Relaxed point defects in AcNi4Mg (F-43m)

Each is one defect in a periodic cell, named by the atoms that it adds and removes. Nearby atoms may have rearranged, and its site needn't be the most stable one. Unless it was free, the lattice is the bulk crystal's, which may come from another functional.

One interstitial H atom (Ac8HMg8Ni32, net moment 5.4 μB), relaxed in r2SCAN with the lattice free:
49
Lattice="7.2099 0 -7.2099 -7.2099 -7.2099 0 0 7.2099 -7.2099" pbc="T T T"
Ac 3.593 3.593 -14.414
Ac 7.188 7.187 -14.414
Mg 1.785 1.785 -12.612
Mg 5.39 5.39 -12.616
Ni 0.865 -0.903 -11.699
Ni -0.902 0.865 -11.699
Ni 4.473 2.705 -11.699
Ni 2.706 4.473 -11.699
Ac 3.587 -0.017 -10.813
Ac -0.016 3.587 -10.813
Ac 7.188 3.593 -10.819
Ac 3.593 7.187 -10.819
Ni -0.902 -0.903 -9.932
Ni 0.867 0.866 -9.93
Ni 2.704 2.704 -9.93
Ni 4.473 4.473 -9.932
Mg 1.785 -1.816 -9.011
Mg -1.816 1.785 -9.011
Mg 5.386 1.785 -9.011
Mg 1.785 5.386 -9.011
Ni -0.914 -2.725 -8.088
Ni -2.725 -0.915 -8.088
Ni 4.473 -0.903 -8.091
Ni 2.704 0.866 -8.093
Ni 0.867 2.704 -8.093
Ni -0.902 4.473 -8.091
Ni 0.813 -4.453 -8.039
Ni -4.452 0.813 -8.039
Ac -0.016 -0.017 -7.21
Ac 3.587 3.587 -7.21
Ni -0.914 -4.501 -6.312
Ni 0.862 -2.725 -6.312
Ni -4.501 -0.915 -6.312
Ni 2.706 -0.903 -6.324
Ni -2.725 0.861 -6.312
Ni 4.473 0.865 -6.324
Ni -0.902 2.705 -6.324
Ni 0.865 4.473 -6.324
Mg -1.82 -1.82 -5.406
Mg 1.785 1.785 -5.41
Ni -2.725 -4.501 -4.501
Ni -4.501 -2.725 -4.501
Ni 0.862 -0.915 -4.501
Ni -0.914 0.861 -4.501
Ni -4.452 -4.453 -2.774
Ni 0.813 0.813 -2.774
Ni -2.725 -2.725 -2.725
Ni -0.914 -0.915 -2.725
H -5.425 -5.425 -1.801
